Relaxed structures from a DFT study of interstitial Cl at the 1/2⟨110⟩ 60° dislocation in Ir (Fm-3m)

They can include metastable forms and reference structures, such as a clean host or a free molecule. Learned potentials proposed many of the starting structures, and made any amorphous part.

The defect in the perfect supercell (ClIr243), relaxed in PBEsol with the first 27 atoms held:
244
Lattice="21.1117 0 1.3543 11.7287 19.9043 1.3543 0 0 8.1259" pbc="T T T"
Ir 5.473 4.423 1.354
Ir 6.255 2.212 2.709
Ir 3.128 4.423 2.709
Ir 7.819 4.423 2.709
Ir 14.075 6.635 2.709
Ir 23.457 6.635 2.709
Ir 20.33 8.846 2.709
Ir 5.473 4.423 4.063
Ir 21.112 6.635 4.063
Ir 17.984 8.846 4.063
Ir 6.255 2.212 5.417
Ir 3.128 4.423 5.417
Ir 7.819 4.423 5.417
Ir 14.075 6.635 5.417
Ir 23.457 6.635 5.417
Ir 20.33 8.846 5.417
Ir 5.473 4.423 6.772
Ir 21.112 6.635 6.772
Ir 17.984 8.846 6.772
Ir 6.255 2.212 8.126
Ir 3.128 4.423 8.126
Ir 7.819 4.423 8.126
Ir 14.075 6.635 8.126
Ir 23.457 6.635 8.126
Ir 20.33 8.846 8.126
Ir 21.112 6.635 9.48
Ir 17.984 8.846 9.48
Ir 16.383 0.112 1.287
Ir 17.989 2.244 1.348
Ir 2.354 0.003 1.354
Ir 7.035 0.002 1.355
Ir 11.72 0.004 1.352
Ir 3.913 2.214 1.354
Ir 8.598 2.212 1.355
Ir 13.286 2.217 1.355
Ir 10.163 4.419 1.356
Ir 14.853 4.436 1.354
Ir 7.037 6.63 1.354
Ir 11.732 6.62 1.357
Ir 16.421 6.639 1.354
Ir 8.603 8.832 1.357
Ir 13.299 8.837 1.356
Ir 10.179 11.022 1.353
Ir 14.862 11.052 1.356
Ir 11.75 13.254 1.357
Ir 13.326 15.478 1.353
Ir 29.933 15.323 2.454
Ir 24.902 15.48 2.641
Ir 0.015 0.016 2.712
Ir 4.694 0.003 2.709
Ir 9.38 0.003 2.709
Ir 14.067 0.01 2.709
Ir 18.847 0.113 2.708
Ir 1.571 2.217 2.709
Ir 10.944 2.21 2.708
Ir 15.63 2.243 2.708
Ir 20.356 2.256 2.708
Ir 12.509 4.419 2.708
Ir 17.203 4.436 2.708
Ir 21.905 4.44 2.708
Ir 4.692 6.631 2.708
Ir 9.385 6.626 2.709
Ir 18.767 6.639 2.709
Ir 6.257 8.836 2.709
Ir 10.954 8.828 2.709
Ir 15.641 8.843 2.709
Ir 25.019 8.836 2.708
Ir 7.82 11.044 2.708
Ir 12.521 11.044 2.709
Ir 21.883 11.048 2.708
Ir 26.575 11.036 2.705
Ir 17.206 11.054 2.709
Ir 9.407 13.225 2.708
Ir 28.141 13.247 2.705
Ir 14.089 13.262 2.709
Ir 18.765 13.266 2.709
Ir 23.429 13.253 2.704
Ir 10.993 15.471 2.709
Ir 15.65 15.481 2.709
Ir 20.317 15.481 2.707
Ir 12.519 17.695 2.708
Ir 17.204 17.694 2.709
Ir 21.882 17.696 2.71
Ir 26.562 17.707 2.704
Ir 31.294 17.706 2.702
Ir 2.353 0.004 4.062
Ir 7.037 0.002 4.062
Ir 11.72 0.004 4.065
Ir 16.381 0.113 4.13
Ir 3.914 2.214 4.063
Ir 8.598 2.213 4.062
Ir 13.286 2.217 4.061
Ir 17.989 2.244 4.069
Ir 10.163 4.418 4.062
Ir 14.853 4.436 4.063
Ir 19.553 4.437 4.064
Ir 7.036 6.63 4.064
Ir 11.732 6.621 4.061
Ir 16.421 6.639 4.063
Ir 8.603 8.831 4.061
Ir 13.299 8.837 4.061
Ir 22.663 8.83 4.064
Ir 10.179 11.023 4.064
Ir 24.205 11.017 4.063
Ir 14.863 11.052 4.061
Ir 19.545 11.054 4.063
Ir 25.726 13.151 4.064
Ir 11.749 13.253 4.061
Ir 16.429 13.265 4.062
Ir 21.1 13.263 4.064
Ir 26.959 15.332 4.063
Ir 13.324 15.477 4.065
Ir 17.99 15.48 4.062
Ir 22.642 15.478 4.063
Cl 28.88 16.068 4.064
Ir 14.867 17.695 4.061
Ir 19.545 17.695 4.062
Ir 24.227 17.695 4.063
Ir 28.933 18.124 4.063
Ir 0.012 0.01 5.418
Ir 4.699 0.002 5.417
Ir 9.377 0.003 5.416
Ir 14.062 0.011 5.422
Ir 18.774 0.015 5.418
Ir 1.57 2.216 5.417
Ir 10.942 2.213 5.417
Ir 20.336 2.223 5.42
Ir 15.625 2.259 5.434
Ir 12.508 4.422 5.417
Ir 17.201 4.44 5.42
Ir 21.896 4.426 5.418
Ir 4.69 6.628 5.418
Ir 9.383 6.625 5.417
Ir 18.767 6.639 5.419
Ir 6.255 8.836 5.417
Ir 10.958 8.815 5.41
Ir 15.64 8.846 5.417
Ir 25.018 8.836 5.418
Ir 7.819 11.032 5.419
Ir 12.525 11.04 5.414
Ir 21.883 11.049 5.418
Ir 26.576 11.036 5.421
Ir 17.204 11.054 5.417
Ir 28.141 13.242 5.423
Ir 14.093 13.26 5.415
Ir 18.764 13.266 5.418
Ir 23.43 13.254 5.424
Ir 15.664 15.48 5.409
Ir 20.317 15.48 5.42
Ir 12.53 17.701 5.419
Ir 17.205 17.695 5.416
Ir 21.882 17.696 5.417
Ir 26.562 17.707 5.421
Ir 31.294 17.707 5.421
Ir 9.425 13.15 5.457
Ir 11.068 15.477 5.457
Ir 24.902 15.482 5.485
Ir 29.933 15.322 5.673
Ir 2.354 0.004 6.772
Ir 7.038 0.002 6.773
Ir 11.723 0.003 6.772
Ir 16.418 0.026 6.772
Ir 3.914 2.214 6.771
Ir 8.599 2.213 6.771
Ir 13.286 2.22 6.771
Ir 17.99 2.23 6.771
Ir 10.163 4.418 6.771
Ir 19.55 4.432 6.771
Ir 14.846 4.457 6.772
Ir 7.037 6.624 6.772
Ir 11.732 6.624 6.771
Ir 16.42 6.645 6.771
Ir 8.603 8.827 6.772
Ir 13.297 8.837 6.772
Ir 22.673 8.843 6.772
Ir 10.196 10.982 6.772
Ir 24.232 11.047 6.774
Ir 14.863 11.052 6.772
Ir 19.544 11.055 6.773
Ir 11.762 13.243 6.772
Ir 16.425 13.265 6.771
Ir 21.097 13.266 6.776
Ir 25.793 13.256 6.772
Ir 13.368 15.474 6.772
Ir 17.98 15.48 6.769
Ir 22.625 15.476 6.789
Ir 27.353 15.466 6.777
Ir 14.869 17.697 6.771
Ir 19.542 17.696 6.771
Ir 24.222 17.699 6.775
Ir 28.939 17.711 6.778
Ir 0.015 0.015 8.123
Ir 4.693 0.002 8.125
Ir 9.376 0.002 8.127
Ir 14.063 0.012 8.122
Ir 18.774 0.015 8.125
Ir 1.571 2.218 8.124
Ir 10.941 2.213 8.127
Ir 20.336 2.222 8.123
Ir 15.625 2.259 8.109
Ir 12.508 4.422 8.127
Ir 17.201 4.44 8.123
Ir 21.896 4.427 8.125
Ir 4.691 6.629 8.126
Ir 9.384 6.625 8.127
Ir 18.767 6.64 8.125
Ir 6.255 8.836 8.126
Ir 10.958 8.815 8.134
Ir 15.639 8.845 8.126
Ir 25.02 8.839 8.126
Ir 7.821 11.033 8.124
Ir 12.524 11.04 8.129
Ir 26.58 11.041 8.126
Ir 17.201 11.054 8.126
Ir 21.886 11.053 8.126
Ir 9.427 13.151 8.087
Ir 14.093 13.259 8.128
Ir 18.757 13.265 8.127
Ir 23.444 13.258 8.127
Ir 28.144 13.251 8.127
Ir 11.069 15.48 8.086
Ir 15.664 15.48 8.133
Ir 20.294 15.48 8.126
Ir 24.996 15.475 8.125
Ir 29.722 15.475 8.127
Ir 12.531 17.7 8.123
Ir 17.206 17.695 8.126
Ir 21.881 17.696 8.126
Ir 26.588 17.688 8.127
Ir 31.291 17.703 8.124
Ir 19.553 4.436 9.479
Ir 22.673 8.842 9.479
Ir 24.231 11.048 9.477
Ir 19.545 11.054 9.479
Ir 16.427 13.264 9.483
Ir 21.096 13.265 9.478
Ir 25.792 13.255 9.48
Ir 17.983 15.481 9.484
Ir 22.626 15.477 9.463
Ir 27.352 15.464 9.475
Ir 14.866 17.696 9.481
Ir 19.543 17.695 9.482
Ir 24.223 17.7 9.477
Ir 28.938 17.711 9.473
